Relaxed structures: Pna21 BiInO3(010) on Imma MgB7(010)

1 cell of BiInO3(010) on 1 of MgB7(010), with [100] along [100]; the film is strained by −0.3% and −2.8% in the plane and +1.3% along its normal. The learned potential PET-MAD placed the film on the substrate, for up to three pairs of terminations. DFT then relaxed up to 6 Å on each side of the interface, with the rest of the substrate held and the rest of the film rigid, and the same atoms of each slab alone.

The interface (112 B, 14 Bi, 14 In, 16 Mg and 42 O atoms), relaxed in r2SCAN+rVV10:
198
Lattice="5.9545 0 0 0 8.0925 0 0 0 53.76" pbc="T T F"
Mg 4.498 1.989 6.548
Mg 5.935 5.217 7.019
B 3 4.261 7.532
B 5.944 7.854 7.461
B 0.029 3.065 7.774
B 2.958 0.984 7.919
B 0.026 1.389 8.22
B 2.97 2.672 8.223
B 4.498 0.346 8.316
B 1.458 0.353 8.312
B 1.521 3.699 8.318
B 4.454 3.698 8.348
B 2.051 5.392 8.51
B 3.911 5.39 8.521
B 0.949 6.776 8.534
B 5.014 6.773 8.541
B 0.932 1.325 9.805
B 5.027 1.327 9.817
B 2.05 2.719 9.817
B 3.91 2.719 9.836
B 1.515 4.409 9.98
B 4.447 4.406 9.995
B 2.979 5.47 10.032
B 0.001 6.676 10.046
B 1.471 7.732 9.981
B 4.482 7.734 9.987
B 0.002 4.97 10.666
B 2.977 7.168 10.67
B 0.001 0.204 10.882
B 2.977 3.841 10.883
Mg 2.977 1.097 11.749
Mg 0 2.95 11.749
Mg 1.489 6.069 11.749
Mg 4.466 6.069 11.749
B 0 0.198 12.62
B 2.977 3.848 12.62
B 0 4.98 12.876
B 2.977 7.159 12.876
B 1.506 4.408 13.538
B 4.448 4.408 13.538
B 2.977 5.473 13.492
B 0 6.666 13.492
B 1.471 7.731 13.538
B 4.484 7.731 13.538
B 0.927 1.322 13.686
B 5.027 1.322 13.686
B 2.05 2.724 13.686
B 3.904 2.724 13.686
B 2.05 5.368 15.019
B 3.904 5.368 15.019
B 0.927 6.771 15.019
B 5.027 6.771 15.019
B 1.471 0.361 15.167
B 4.484 0.361 15.167
B 0 1.427 15.214
B 2.977 2.619 15.214
B 1.506 3.685 15.167
B 4.448 3.685 15.167
B 2.977 0.934 15.829
B 0 3.113 15.829
B 2.977 4.244 16.086
B 0 7.894 16.086
Mg 1.489 2.023 16.957
Mg 4.466 2.023 16.957
Mg 0 5.143 16.957
Mg 2.977 6.996 16.957
B 2.977 4.244 17.828
B 0 7.894 17.828
B 2.977 0.934 18.084
B 0 3.113 18.084
B 1.471 0.361 18.746
B 4.483 0.361 18.746
B 0 1.427 18.7
B 2.977 2.619 18.7
B 1.506 3.685 18.746
B 4.448 3.685 18.746
B 2.05 5.368 18.894
B 3.904 5.368 18.894
B 0.927 6.771 18.894
B 5.027 6.771 18.894
B 0.927 1.322 20.227
B 5.027 1.322 20.227
B 2.05 2.724 20.227
B 3.904 2.724 20.227
B 1.506 4.408 20.375
B 4.448 4.408 20.375
B 2.977 5.473 20.422
B 0 6.666 20.422
B 1.471 7.731 20.375
B 4.483 7.731 20.375
B 0 4.98 21.037
B 2.977 7.159 21.037
B 0 0.198 21.294
B 2.977 3.848 21.294
Mg 2.977 1.097 22.165
Mg 0 2.95 22.165
Mg 1.489 6.069 22.165
Mg 4.466 6.069 22.165
B 0.012 0.221 23.047
B 2.97 3.821 23.046
B 0.001 4.974 23.277
B 2.98 7.167 23.282
B 4.447 4.405 23.938
B 2.977 5.461 23.878
B 0.004 6.67 23.893
B 4.496 7.741 23.942
B 1.499 4.393 23.96
B 1.474 7.744 23.956
B 5.039 1.335 24.13
B 3.91 2.723 24.139
B 0.933 1.335 24.153
B 2.056 2.718 24.163
B 2.045 5.367 25.371
B 3.921 5.389 25.366
B 0.918 6.757 25.399
B 5.011 6.762 25.4
B 1.472 0.355 25.599
B 4.495 0.364 25.555
B 1.514 3.709 25.625
B 4.463 3.705 25.574
B 5.919 1.42 25.715
B 3.035 2.644 25.702
B 3.055 0.889 26.25
B 5.912 3.147 26.278
B 3.022 4.303 26.442
B 5.935 7.878 26.446
Mg 2.493 6.672 27.226
Mg 1.587 2.074 27.291
O 3.115 0.385 27.848
O 3.159 4.602 27.87
Bi 4.955 2.973 28.532
Bi 5.272 7.087 28.622
O 1.502 6.518 29.008
O 1.427 2.427 29.136
In 1.793 4.476 29.52
In 1.966 0.491 29.64
O 5.838 0.396 30.177
O 5.736 4.287 30.191
O 2.784 4.128 31.306
O 2.824 0.538 31.468
O 4.395 6.467 31.895
In 4.896 0.403 32.085
In 4.725 4.448 32.099
Bi 1.406 2.689 32.315
Bi 2.296 6.698 32.434
O 4.965 2.393 32.847
O 0.677 4.563 33.181
O 0.532 7.951 33.393
O 3.428 7.907 33.977
O 3.667 4.616 34.169
O 1.946 2.403 34.399
In 1.671 0.427 35.091
Bi 4.318 2.647 35.081
In 1.671 4.473 35.073
Bi 4.98 6.694 35.082
O 1.396 6.45 35.765
O 5.632 0.571 35.995
O 5.867 3.863 36.182
O 2.892 3.861 36.821
O 2.654 0.571 37.015
O 4.372 6.449 37.243
In 4.649 0.427 37.919
Bi 1.342 2.647 37.927
In 4.65 4.474 37.934
Bi 2.003 6.691 37.928
O 4.926 2.405 38.609
O 0.69 4.62 38.838
O 0.452 7.907 39.031
O 3.428 7.907 39.668
O 3.667 4.616 39.859
O 1.946 2.403 40.089
In 1.671 0.427 40.781
Bi 4.318 2.647 40.771
In 1.671 4.473 40.763
Bi 4.98 6.694 40.772
O 1.396 6.45 41.456
O 5.632 0.571 41.685
O 5.867 3.863 41.873
O 2.95 3.858 42.512
O 2.678 0.629 42.692
O 4.335 6.441 42.874
Bi 1.388 2.621 43.521
In 4.641 0.47 43.625
Bi 2.044 6.598 43.569
In 4.699 4.487 43.681
O 0.817 4.678 44.307
O 5.041 2.436 44.479
O 0.306 7.692 44.724
O 3.574 7.977 45.396
O 2.131 2.464 45.58
O 3.802 4.883 45.577
In 1.745 0.482 46.206
In 1.814 4.58 46.232
Bi 5.168 6.851 46.616
Bi 4.701 2.647 46.657
O 1.436 6.568 46.875
O 5.865 0.837 47.17
O 0.159 3.999 47.268

The strained slab of Pna21 BiInO3(010) alone (14 Bi, 14 In and 42 O atoms), relaxed in r2SCAN+rVV10:
70
Lattice="5.9545 0 0 0 8.0925 0 0 0 32" pbc="T T F"
O 3.602 0.129 6.724
O 3.592 4.937 6.658
O 1.313 2.483 6.787
Bi 5.164 2.513 7.177
Bi 4.779 6.56 7.254
In 1.854 0.529 7.667
In 1.893 4.481 7.662
O 1.423 6.549 8.237
O 5.802 0.962 8.493
O 5.873 4.028 8.498
O 2.908 3.867 9.393
O 4.423 6.51 9.423
O 2.664 0.726 9.605
In 4.671 0.458 10.285
In 4.706 4.516 10.301
Bi 1.416 2.582 10.39
Bi 1.989 6.638 10.382
O 4.978 2.441 11.044
O 0.691 4.768 11.264
O 0.485 7.923 11.399
O 3.493 7.936 12.068
O 3.732 4.645 12.26
O 2.011 2.432 12.489
In 1.736 0.456 13.182
Bi 4.383 2.675 13.172
In 1.736 4.502 13.164
Bi 5.045 6.723 13.173
O 1.461 6.479 13.856
O 5.697 0.6 14.086
O 5.931 3.892 14.273
O 2.957 3.89 14.912
O 2.719 0.6 15.106
O 4.437 6.478 15.334
In 4.714 0.456 16.01
Bi 1.407 2.676 16.018
In 4.715 4.503 16.025
Bi 2.068 6.72 16.018
O 4.991 2.434 16.7
O 0.755 4.649 16.928
O 0.517 7.935 17.122
O 3.493 7.936 17.759
O 3.732 4.645 17.95
O 2.011 2.432 18.18
In 1.736 0.456 18.872
Bi 4.383 2.675 18.862
In 1.736 4.502 18.854
Bi 5.045 6.723 18.863
O 1.461 6.479 19.547
O 5.697 0.6 19.776
O 5.931 3.892 19.964
O 3.014 3.887 20.603
O 2.743 0.658 20.783
O 4.399 6.47 20.965
Bi 1.453 2.65 21.612
In 4.706 0.499 21.716
Bi 2.109 6.627 21.66
In 4.764 4.516 21.771
O 0.882 4.707 22.398
O 5.106 2.465 22.57
O 0.371 7.721 22.815
O 3.639 8.006 23.487
O 2.196 2.493 23.671
O 3.867 4.911 23.668
In 1.81 0.511 24.297
In 1.879 4.609 24.323
Bi 4.766 2.676 24.748
Bi 5.233 6.88 24.707
O 1.501 6.597 24.965
O 5.93 0.866 25.261
O 0.223 4.027 25.359
